Relaxed structures from a DFT study of WF6 adsorbed on fluorinated monoclinic HfO2(001), with 7.6 bridging F per nm²

They can include metastable forms and reference structures, such as a clean host or a free molecule. Learned potentials proposed many of the starting structures, and made any amorphous part.

A slab (F22Hf32O56W), relaxed in r2SCAN+rVV10 with the first 28 atoms held:
111
Lattice="10.179 0 0 0 10.3684 0 0 0 31" pbc="T T F"
F 4.031 1.17 5
F 9.121 1.17 5
F 4.032 6.354 5
F 9.121 6.354 5
O 4.256 3.743 5.235
O 9.346 3.743 5.235
O 4.256 8.927 5.235
O 9.346 8.927 5.235
F 1.398 0.967 5.609
F 6.487 0.967 5.609
F 1.398 6.151 5.609
F 6.488 6.151 5.609
Hf 3.034 4.912 6.149
Hf 8.123 4.912 6.149
Hf 3.034 10.096 6.149
Hf 8.123 10.096 6.149
Hf 0.001 2.387 6.374
Hf 5.09 2.387 6.374
Hf 0.001 7.572 6.374
Hf 5.09 7.572 6.374
O 1.676 3.53 6.748
O 6.765 3.53 6.748
O 1.676 8.714 6.748
O 6.765 8.714 6.748
O 3.606 1.24 7.465
O 8.695 1.24 7.466
O 3.606 6.424 7.466
O 8.695 6.424 7.465
O 4.041 3.892 7.773
O 9.126 3.89 7.775
O 4.041 9.072 7.76
O 9.126 9.073 7.763
O 0.845 1.612 8.271
O 5.943 1.599 8.262
O 0.846 6.792 8.276
O 5.939 6.781 8.273
Hf 2.459 2.781 8.665
Hf 7.545 2.781 8.672
Hf 2.467 7.953 8.661
Hf 7.551 7.957 8.658
Hf 4.707 0.222 9.1
Hf 9.787 0.228 9.107
Hf 4.717 5.404 9.13
Hf 9.807 5.403 9.12
O 1.297 4.248 9.439
O 1.274 9.411 9.422
O 6.353 9.395 9.447
O 6.367 4.222 9.468
O 3.138 1.317 10.037
O 8.223 1.329 10.055
O 3.134 6.504 10.082
O 8.227 6.508 10.062
O 3.628 3.842 10.349
O 3.619 9.011 10.321
O 8.693 9.027 10.323
O 8.715 3.855 10.357
O 5.481 0.945 10.944
O 0.377 0.924 10.951
O 0.379 6.099 10.986
O 5.471 6.117 10.992
Hf 2.06 10.142 11.239
Hf 2.07 4.951 11.31
Hf 7.165 4.955 11.33
Hf 7.127 10.118 11.28
Hf 4.33 2.413 11.726
Hf 9.393 2.411 11.732
Hf 9.329 7.559 11.713
Hf 4.268 7.571 11.753
O 0.926 3.459 12.04
O 5.961 3.545 12.131
O 0.817 8.715 12.071
O 5.878 8.74 12.135
O 2.76 1.283 12.599
O 7.787 1.296 12.628
O 2.686 6.481 12.723
O 7.763 6.486 12.659
O 3.234 3.966 12.943
O 3.122 9.143 12.857
O 8.23 9.126 12.887
O 8.301 3.97 12.973
O 10.135 1.662 13.623
O 10.059 6.925 13.637
O 5.077 1.665 13.659
O 4.993 6.851 13.736
Hf 1.715 2.65 13.945
Hf 1.546 8.034 13.914
Hf 6.798 2.769 14.016
Hf 6.769 7.912 14.018
Hf 3.787 0.201 14.217
Hf 8.779 0.27 14.223
Hf 3.755 5.383 14.363
Hf 8.871 5.454 14.45
F 0.379 4.11 14.55
F 0.413 9.631 14.562
F 5.41 4.214 14.748
F 5.481 9.434 14.771
O 2.476 1.238 15.131
O 2.029 6.341 15.096
O 7.553 1.387 15.182
O 7.471 6.544 15.203
F 2.764 3.793 15.348
F 2.958 8.886 15.26
F 7.86 3.924 15.443
F 7.968 9.091 15.351
F 10.077 5.757 16.257
F 0.862 7.986 16.293
F 3.728 5.786 16.521
W 1.738 6.399 16.948
F 1.778 4.699 17.587
F 2.843 7.547 17.822
F 0.613 6.731 18.371

A slab (F22Hf32O56W), relaxed in r2SCAN+rVV10 with the first 28 atoms held:
111
Lattice="10.179 0 0 0 10.3684 0 0 0 31" pbc="T T F"
F 4.031 1.17 5
F 9.121 1.17 5
F 4.032 6.354 5
F 9.121 6.354 5
O 4.256 3.743 5.235
O 9.346 3.743 5.235
O 4.256 8.927 5.235
O 9.346 8.927 5.235
F 1.398 0.967 5.609
F 6.487 0.967 5.609
F 1.398 6.151 5.609
F 6.488 6.151 5.609
Hf 3.034 4.912 6.149
Hf 8.123 4.912 6.149
Hf 3.034 10.096 6.149
Hf 8.123 10.096 6.149
Hf 0.001 2.387 6.374
Hf 5.09 2.387 6.374
Hf 0.001 7.572 6.374
Hf 5.09 7.572 6.374
O 1.676 3.53 6.748
O 6.765 3.53 6.748
O 1.676 8.714 6.748
O 6.765 8.714 6.748
O 3.606 1.24 7.465
O 8.695 1.24 7.466
O 3.606 6.424 7.466
O 8.695 6.424 7.465
O 4.042 3.892 7.773
O 9.127 3.89 7.775
O 4.042 9.072 7.76
O 9.127 9.073 7.763
O 0.845 1.612 8.271
O 5.943 1.599 8.262
O 0.846 6.793 8.277
O 5.94 6.781 8.273
Hf 2.459 2.781 8.665
Hf 7.546 2.78 8.671
Hf 2.468 7.953 8.661
Hf 7.552 7.957 8.658
Hf 4.708 0.222 9.1
Hf 9.788 0.227 9.107
Hf 4.718 5.404 9.13
Hf 9.808 5.402 9.119
O 1.298 4.249 9.438
O 1.276 9.411 9.422
O 6.354 9.395 9.446
O 6.368 4.222 9.467
O 3.139 1.317 10.037
O 8.223 1.329 10.055
O 3.135 6.504 10.082
O 8.228 6.508 10.061
O 3.629 3.842 10.348
O 3.62 9.011 10.32
O 8.694 9.026 10.323
O 8.717 3.855 10.357
O 5.482 0.945 10.943
O 0.377 0.922 10.952
O 0.38 6.098 10.987
O 5.472 6.116 10.991
Hf 2.061 10.142 11.238
Hf 2.071 4.951 11.31
Hf 7.167 4.955 11.329
Hf 7.128 10.118 11.28
Hf 4.331 2.413 11.726
Hf 9.394 2.411 11.731
Hf 9.331 7.559 11.713
Hf 4.27 7.57 11.753
O 0.929 3.457 12.038
O 5.962 3.544 12.13
O 0.819 8.713 12.07
O 5.879 8.739 12.135
O 2.762 1.282 12.599
O 7.789 1.296 12.627
O 2.688 6.481 12.723
O 7.764 6.486 12.659
O 3.235 3.966 12.943
O 3.124 9.142 12.856
O 8.232 9.126 12.887
O 8.303 3.969 12.972
O 10.135 1.664 13.623
O 10.06 6.926 13.637
O 5.079 1.665 13.659
O 4.995 6.85 13.735
Hf 1.718 2.649 13.944
Hf 1.547 8.033 13.914
Hf 6.8 2.768 14.015
Hf 6.771 7.911 14.018
Hf 3.789 0.2 14.217
Hf 8.781 0.269 14.223
Hf 3.758 5.382 14.364
Hf 8.873 5.453 14.449
F 0.384 4.113 14.546
F 0.416 9.631 14.559
F 5.413 4.213 14.748
F 5.484 9.434 14.771
O 2.478 1.237 15.131
O 2.031 6.341 15.095
O 7.554 1.386 15.182
O 7.473 6.543 15.202
F 2.767 3.791 15.347
F 2.959 8.885 15.259
F 7.864 3.922 15.441
F 7.971 9.089 15.351
F 10.077 5.755 16.255
F 0.862 7.984 16.291
F 3.73 5.784 16.519
W 1.739 6.398 16.946
F 1.779 4.698 17.585
F 2.845 7.545 17.818
F 0.614 6.731 18.37
